Relaxed structures from a DFT study of the reaction Br* + H* → HBr (ligand's removal by adsorbed hydrogen; following HBr → Br* + H*) on bare Rh(111)

They can include metastable forms and reference structures, such as a clean host or a free molecule. Learned potentials proposed many of the starting structures, and made any amorphous part.

A slab (Rh64), relaxed in r2SCAN+rVV10 with the first 32 atoms held:
64
Lattice="10.7142 0 0 -5.3571 9.2788 0 0 0 20" pbc="T T F"
Rh 0 1.546 6
Rh 2.679 1.546 6
Rh 5.357 1.546 6
Rh 8.036 1.546 6
Rh -1.339 3.866 6
Rh 1.339 3.866 6
Rh 4.018 3.866 6
Rh 6.696 3.866 6
Rh -2.679 6.186 6
Rh 0 6.186 6
Rh 2.679 6.186 6
Rh 5.357 6.186 6
Rh -4.018 8.506 6
Rh -1.339 8.506 6
Rh 1.339 8.506 6
Rh 4.018 8.506 6
Rh 1.339 0.773 8.187
Rh 4.018 0.773 8.187
Rh 6.696 0.773 8.187
Rh 9.375 0.773 8.187
Rh 0 3.093 8.187
Rh 2.679 3.093 8.187
Rh 5.357 3.093 8.187
Rh 8.036 3.093 8.187
Rh -1.339 5.413 8.187
Rh 1.339 5.413 8.187
Rh 4.018 5.413 8.187
Rh 6.696 5.413 8.187
Rh -2.679 7.732 8.187
Rh 0 7.732 8.187
Rh 2.679 7.732 8.187
Rh 5.357 7.732 8.187
Rh 0 0 10.333
Rh 2.678 0 10.333
Rh 5.357 0 10.333
Rh 8.035 0 10.333
Rh -1.34 2.32 10.333
Rh 1.339 2.32 10.333
Rh 4.017 2.32 10.333
Rh 6.696 2.32 10.333
Rh -2.679 4.64 10.333
Rh 0 4.639 10.333
Rh 2.678 4.639 10.333
Rh 5.357 4.639 10.333
Rh -4.018 6.959 10.333
Rh -1.34 6.959 10.333
Rh 1.339 6.959 10.333
Rh 4.018 6.959 10.333
Rh 0 1.547 12.491
Rh 2.678 1.547 12.491
Rh 5.357 1.546 12.491
Rh 8.036 1.547 12.49
Rh -1.34 3.866 12.491
Rh 1.339 3.866 12.49
Rh 4.017 3.866 12.491
Rh 6.696 3.866 12.491
Rh -2.679 6.186 12.491
Rh 0 6.186 12.491
Rh 2.678 6.186 12.49
Rh 5.357 6.186 12.491
Rh -4.018 8.505 12.491
Rh -1.339 8.506 12.491
Rh 1.339 8.506 12.491
Rh 4.018 8.505 12.491

A slab (Rh64, net moment 0.5 μB), relaxed in r2SCAN+rVV10 with the first 32 atoms held:
64
Lattice="10.7142 0 0 -5.3571 9.2788 0 0 0 20" pbc="T T F"
Rh 0 1.546 6
Rh 2.679 1.546 6
Rh 5.357 1.546 6
Rh 8.036 1.546 6
Rh -1.339 3.866 6
Rh 1.339 3.866 6
Rh 4.018 3.866 6
Rh 6.696 3.866 6
Rh -2.679 6.186 6
Rh 0 6.186 6
Rh 2.679 6.186 6
Rh 5.357 6.186 6
Rh -4.018 8.506 6
Rh -1.339 8.506 6
Rh 1.339 8.506 6
Rh 4.018 8.506 6
Rh 1.339 0.773 8.187
Rh 4.018 0.773 8.187
Rh 6.696 0.773 8.187
Rh 9.375 0.773 8.187
Rh 0 3.093 8.187
Rh 2.679 3.093 8.187
Rh 5.357 3.093 8.187
Rh 8.036 3.093 8.187
Rh -1.339 5.413 8.187
Rh 1.339 5.413 8.187
Rh 4.018 5.413 8.187
Rh 6.696 5.413 8.187
Rh -2.679 7.732 8.187
Rh 0 7.732 8.187
Rh 2.679 7.732 8.187
Rh 5.357 7.732 8.187
Rh 0 0 10.341
Rh 2.678 0 10.341
Rh 5.357 0 10.341
Rh 8.035 0 10.341
Rh -1.339 2.32 10.341
Rh 1.339 2.32 10.341
Rh 4.018 2.32 10.341
Rh 6.696 2.32 10.341
Rh -2.679 4.639 10.341
Rh 0 4.639 10.341
Rh 2.679 4.639 10.341
Rh 5.357 4.639 10.341
Rh -4.018 6.959 10.341
Rh -1.339 6.959 10.341
Rh 1.339 6.959 10.341
Rh 4.018 6.959 10.341
Rh 0 1.547 12.5
Rh 2.678 1.546 12.5
Rh 5.357 1.546 12.501
Rh 8.036 1.547 12.5
Rh -1.34 3.866 12.5
Rh 1.339 3.866 12.5
Rh 4.018 3.866 12.5
Rh 6.696 3.866 12.5
Rh -2.679 6.186 12.5
Rh 0 6.186 12.5
Rh 2.678 6.186 12.5
Rh 5.357 6.186 12.5
Rh -4.018 8.505 12.5
Rh -1.339 8.506 12.5
Rh 1.339 8.506 12.5
Rh 4.018 8.506 12.5

A slab (BrHRh64, net moment 0.8 μB), relaxed in r2SCAN+rVV10 with the first 32 atoms held:
66
Lattice="10.7142 0 0 -5.3571 9.2788 0 0 0 20" pbc="T T F"
Rh 0 1.546 6
Rh 2.679 1.546 6
Rh 5.357 1.546 6
Rh 8.036 1.546 6
Rh -1.339 3.866 6
Rh 1.339 3.866 6
Rh 4.018 3.866 6
Rh 6.696 3.866 6
Rh -2.679 6.186 6
Rh 0 6.186 6
Rh 2.679 6.186 6
Rh 5.357 6.186 6
Rh -4.018 8.506 6
Rh -1.339 8.506 6
Rh 1.339 8.506 6
Rh 4.018 8.506 6
Rh 1.339 0.773 8.187
Rh 4.018 0.773 8.187
Rh 6.696 0.773 8.187
Rh 9.375 0.773 8.187
Rh 0 3.093 8.187
Rh 2.679 3.093 8.187
Rh 5.357 3.093 8.187
Rh 8.036 3.093 8.187
Rh -1.339 5.413 8.187
Rh 1.339 5.413 8.187
Rh 4.018 5.413 8.187
Rh 6.696 5.413 8.187
Rh -2.679 7.732 8.187
Rh 0 7.732 8.187
Rh 2.679 7.732 8.187
Rh 5.357 7.732 8.187
Rh 2.679 0 10.332
Rh 5.356 0 10.332
Rh 10.712 -0.001 10.338
Rh -1.34 2.32 10.338
Rh 1.34 2.323 10.339
Rh 6.694 2.322 10.339
Rh 0.003 4.636 10.338
Rh 2.682 4.64 10.342
Rh 5.354 4.64 10.343
Rh 8.032 4.636 10.338
Rh -1.34 6.958 10.334
Rh 4.018 6.956 10.339
Rh 2.681 9.277 10.338
Rh 4.018 2.337 10.372
Rh 1.352 6.95 10.361
Rh 6.683 6.95 10.361
Rh 0.001 1.545 12.498
Rh 2.65 1.516 12.528
Rh 5.385 1.516 12.529
Rh 8.034 1.544 12.497
Rh -1.339 3.865 12.497
Rh 1.302 3.854 12.494
Rh 6.733 3.854 12.494
Rh -2.666 6.185 12.494
Rh -0.013 6.184 12.494
Rh 2.638 6.212 12.525
Rh 5.397 6.212 12.524
Rh -4.009 8.513 12.494
Rh -1.34 8.489 12.489
Rh 1.331 8.512 12.493
Rh 4.018 8.538 12.494
Rh 4.018 3.841 12.566
H 4.017 2.251 13.494
Br 4.017 5.506 14.532

A slab (BrHRh64, net moment 0.9 μB), relaxed in r2SCAN+rVV10 with the first 32 atoms held:
66
Lattice="10.7142 0 0 -5.3571 9.2788 0 0 0 20" pbc="T T F"
Rh 0 1.546 6
Rh 2.679 1.546 6
Rh 5.357 1.546 6
Rh 8.036 1.546 6
Rh -1.339 3.866 6
Rh 1.339 3.866 6
Rh 4.018 3.866 6
Rh 6.696 3.866 6
Rh -2.679 6.186 6
Rh 0 6.186 6
Rh 2.679 6.186 6
Rh 5.357 6.186 6
Rh -4.018 8.506 6
Rh -1.339 8.506 6
Rh 1.339 8.506 6
Rh 4.018 8.506 6
Rh 1.339 0.773 8.187
Rh 4.018 0.773 8.187
Rh 6.696 0.773 8.187
Rh 9.375 0.773 8.187
Rh 0 3.093 8.187
Rh 2.679 3.093 8.187
Rh 5.357 3.093 8.187
Rh 8.036 3.093 8.187
Rh -1.339 5.413 8.187
Rh 1.339 5.413 8.187
Rh 4.018 5.413 8.187
Rh 6.696 5.413 8.187
Rh -2.679 7.732 8.187
Rh 0 7.732 8.187
Rh 2.679 7.732 8.187
Rh 5.357 7.732 8.187
Rh 2.681 0 10.345
Rh 5.359 0 10.348
Rh 8.031 0.001 10.339
Rh 1.337 2.32 10.328
Rh 6.693 2.315 10.342
Rh -0.001 4.64 10.333
Rh 2.68 4.639 10.334
Rh 5.358 4.637 10.34
Rh 8.032 4.638 10.338
Rh -4.018 6.961 10.339
Rh -1.34 6.962 10.335
Rh 4.018 6.962 10.338
Rh 5.355 9.277 10.339
Rh 4.034 2.307 10.373
Rh 9.361 2.314 10.358
Rh 1.338 6.977 10.363
Rh 0.01 1.552 12.491
Rh 2.633 1.566 12.517
Rh 8.084 1.572 12.517
Rh -1.33 3.879 12.494
Rh 1.339 3.87 12.491
Rh 4.009 3.891 12.501
Rh 6.695 3.899 12.496
Rh -2.681 6.184 12.496
Rh -0.005 6.177 12.494
Rh 2.682 6.172 12.494
Rh 5.356 6.186 12.497
Rh -4.031 8.498 12.501
Rh -1.37 8.464 12.518
Rh 1.352 8.455 12.535
Rh 4.044 8.487 12.495
Rh 5.345 1.583 12.568
H 3.923 0.773 13.466
Br 6.84 0.754 14.536

A slab (BrHRh64, net moment 0.5 μB), relaxed in r2SCAN+rVV10 with the first 32 atoms held:
66
Lattice="10.7142 0 0 -5.3571 9.2788 0 0 0 20" pbc="T T F"
Rh 0 1.546 6
Rh 2.679 1.546 6
Rh 5.357 1.546 6
Rh 8.036 1.546 6
Rh -1.339 3.866 6
Rh 1.339 3.866 6
Rh 4.018 3.866 6
Rh 6.696 3.866 6
Rh -2.679 6.186 6
Rh 0 6.186 6
Rh 2.679 6.186 6
Rh 5.357 6.186 6
Rh -4.018 8.506 6
Rh -1.339 8.506 6
Rh 1.339 8.506 6
Rh 4.018 8.506 6
Rh 1.339 0.773 8.187
Rh 4.018 0.773 8.187
Rh 6.696 0.773 8.187
Rh 9.375 0.773 8.187
Rh 0 3.093 8.187
Rh 2.679 3.093 8.187
Rh 5.357 3.093 8.187
Rh 8.036 3.093 8.187
Rh -1.339 5.413 8.187
Rh 1.339 5.413 8.187
Rh 4.018 5.413 8.187
Rh 6.696 5.413 8.187
Rh -2.679 7.732 8.187
Rh 0 7.732 8.187
Rh 2.679 7.732 8.187
Rh 5.357 7.732 8.187
Rh 0 0 10.337
Rh 2.68 0 10.336
Rh 8.036 0.01 10.349
Rh 1.34 2.319 10.335
Rh 6.695 2.321 10.336
Rh 9.369 2.316 10.346
Rh -0.005 4.636 10.335
Rh 2.683 4.636 10.331
Rh 8.028 4.638 10.347
Rh -4.018 6.958 10.338
Rh -1.341 6.963 10.338
Rh 1.339 6.967 10.334
Rh 4.019 6.959 10.337
Rh 5.353 0.013 10.353
Rh 4.024 2.312 10.357
Rh 5.366 4.633 10.354
Rh 0.01 1.543 12.494
Rh 2.635 1.524 12.525
Rh 8.062 1.527 12.53
Rh -1.311 3.884 12.484
Rh 1.329 3.877 12.487
Rh 3.995 3.91 12.519
Rh 6.702 3.897 12.54
Rh -2.675 6.199 12.496
Rh 0.001 6.188 12.493
Rh 2.675 6.186 12.492
Rh 5.352 6.195 12.496
Rh -4.019 8.504 12.498
Rh -1.347 8.489 12.495
Rh 1.338 8.476 12.487
Rh 4.026 8.495 12.494
Rh 5.366 1.531 12.591
H 3.918 2.324 13.46
Br 6.867 2.358 14.574

A slab (BrHRh64, net moment 0.9 μB), relaxed in r2SCAN+rVV10 with the first 32 atoms held:
66
Lattice="10.7142 0 0 -5.3571 9.2788 0 0 0 20" pbc="T T F"
Rh 0 1.546 6
Rh 2.679 1.546 6
Rh 5.357 1.546 6
Rh 8.036 1.546 6
Rh -1.339 3.866 6
Rh 1.339 3.866 6
Rh 4.018 3.866 6
Rh 6.696 3.866 6
Rh -2.679 6.186 6
Rh 0 6.186 6
Rh 2.679 6.186 6
Rh 5.357 6.186 6
Rh -4.018 8.506 6
Rh -1.339 8.506 6
Rh 1.339 8.506 6
Rh 4.018 8.506 6
Rh 1.339 0.773 8.187
Rh 4.018 0.773 8.187
Rh 6.696 0.773 8.187
Rh 9.375 0.773 8.187
Rh 0 3.093 8.187
Rh 2.679 3.093 8.187
Rh 5.357 3.093 8.187
Rh 8.036 3.093 8.187
Rh -1.339 5.413 8.187
Rh 1.339 5.413 8.187
Rh 4.018 5.413 8.187
Rh 6.696 5.413 8.187
Rh -2.679 7.732 8.187
Rh 0 7.732 8.187
Rh 2.679 7.732 8.187
Rh 5.357 7.732 8.187
Rh -0.002 0.003 10.34
Rh 5.359 0.004 10.346
Rh 8.034 0.001 10.345
Rh 1.342 2.321 10.34
Rh 4.018 2.32 10.341
Rh 6.694 2.316 10.345
Rh 9.375 2.317 10.339
Rh 2.679 4.636 10.34
Rh 8.034 4.637 10.334
Rh -4.019 6.96 10.332
Rh -1.338 6.961 10.334
Rh 1.342 6.96 10.339
Rh 4.015 6.96 10.34
Rh 2.68 0.015 10.362
Rh 0.014 4.631 10.361
Rh 5.345 4.63 10.362
Rh -0.023 1.53 12.495
Rh 2.676 1.5 12.525
Rh 5.357 1.546 12.521
Rh 8.061 1.561 12.524
Rh -1.353 3.872 12.493
Rh 1.298 3.89 12.526
Rh 4.057 3.892 12.525
Rh 6.71 3.884 12.498
Rh -2.679 6.186 12.493
Rh -0.012 6.194 12.493
Rh 2.681 6.215 12.494
Rh 5.368 6.196 12.495
Rh -4.021 8.491 12.495
Rh -1.348 8.485 12.498
Rh 1.339 8.476 12.525
Rh 4.03 8.499 12.501
H 6.705 0.766 13.494
Br 2.677 3.094 14.514

A slab (BrHRh64, net moment 0.9 μB), relaxed in r2SCAN+rVV10 with the first 32 atoms held:
66
Lattice="10.7142 0 0 -5.3571 9.2788 0 0 0 22.5" pbc="T T F"
Rh 0 1.546 6
Rh 2.679 1.546 6
Rh 5.357 1.546 6
Rh 8.036 1.546 6
Rh -1.339 3.866 6
Rh 1.339 3.866 6
Rh 4.018 3.866 6
Rh 6.696 3.866 6
Rh -2.679 6.186 6
Rh 0 6.186 6
Rh 2.679 6.186 6
Rh 5.357 6.186 6
Rh -4.018 8.506 6
Rh -1.339 8.506 6
Rh 1.339 8.506 6
Rh 4.018 8.506 6
Rh 1.339 0.773 8.187
Rh 4.018 0.773 8.187
Rh 6.696 0.773 8.187
Rh 9.375 0.773 8.187
Rh 0 3.093 8.187
Rh 2.679 3.093 8.187
Rh 5.357 3.093 8.187
Rh 8.036 3.093 8.187
Rh -1.339 5.413 8.187
Rh 1.339 5.413 8.187
Rh 4.018 5.413 8.187
Rh 6.696 5.413 8.187
Rh -2.679 7.732 8.187
Rh 0 7.732 8.187
Rh 2.679 7.732 8.187
Rh 5.357 7.732 8.187
Rh -0.002 0.003 10.34
Rh 5.359 0.004 10.346
Rh 8.034 0.001 10.345
Rh 1.342 2.321 10.339
Rh 4.018 2.32 10.341
Rh 6.694 2.316 10.345
Rh 9.375 2.317 10.339
Rh 2.679 4.636 10.34
Rh 8.034 4.637 10.334
Rh -4.019 6.96 10.332
Rh -1.338 6.961 10.334
Rh 1.342 6.96 10.339
Rh 4.015 6.96 10.34
Rh 2.68 0.015 10.362
Rh 0.014 4.631 10.361
Rh 5.345 4.63 10.362
Rh -0.024 1.53 12.495
Rh 2.676 1.5 12.525
Rh 5.357 1.546 12.521
Rh 8.061 1.561 12.524
Rh -1.353 3.872 12.494
Rh 1.298 3.89 12.526
Rh 4.057 3.892 12.525
Rh 6.71 3.884 12.498
Rh -2.679 6.186 12.493
Rh -0.012 6.194 12.493
Rh 2.681 6.215 12.495
Rh 5.368 6.196 12.495
Rh -4.021 8.492 12.495
Rh -1.348 8.485 12.498
Rh 1.339 8.476 12.525
Rh 4.03 8.498 12.501
H 6.705 0.765 13.494
Br 2.677 3.094 14.514
